Relaxed crystal structures

K2IrBr2F4 (C2/m), relaxed in r2SCAN:
{"group": "C2/m", "cell": {"a": 10.739, "b": 6.496, "c": 7.04, "beta": 125.1}, "sites": [["K", "4i", 0.2587, 0, 0.8172], ["Ir", "2a", 0, 0, 0], ["Br", "4i", 0.2702, 0, 0.344], ["F", "8j", 0.0526, 0.2115, 0.8636]]}

K2AgCuF6 (P21/c), relaxed in r2SCAN:
{"group": "P2_1/n", "cell": {"a": 5.945, "b": 5.905, "c": 8.287, "beta": 89.93}, "sites": [["K", "4e", 0.5004, 0.9899, 0.2503], ["Cu", "2a", 0, 0, 0], ["Ag", "2d", 0, 0, 0.5], ["F", "4e", 0.0347, 0.0022, 0.2314], ["F", "4e", 0.2086, 0.2474, 0.9826], ["F", "4e", 0.7547, 0.2106, 0.0181]]}

K2AgNiF6 (Fm-3m), relaxed in r2SCAN:
{"group": "Fm-3m", "cell": {"a": 8.316}, "sites": [["K", "8c", 0.25, 0.25, 0.25], ["Ag", "4a", 0, 0, 0], ["Ni", "4b", 0.5, 0.5, 0.5], ["F", "24e", 0.2689, 0, 0]]}

K2HgPdF6 (P21/c), relaxed in r2SCAN:
{"group": "P2_1/n", "cell": {"a": 6.052, "b": 6.217, "c": 8.628, "beta": 89.61}, "sites": [["K", "4e", 0.5133, 0.9497, 0.2506], ["Pd", "2a", 0, 0, 0], ["Hg", "2d", 0, 0, 0.5], ["F", "4e", 0.0853, 0.0269, 0.2427], ["F", "4e", 0.1959, 0.2863, 0.9539], ["F", "4e", 0.7115, 0.1997, 0.0436]]}
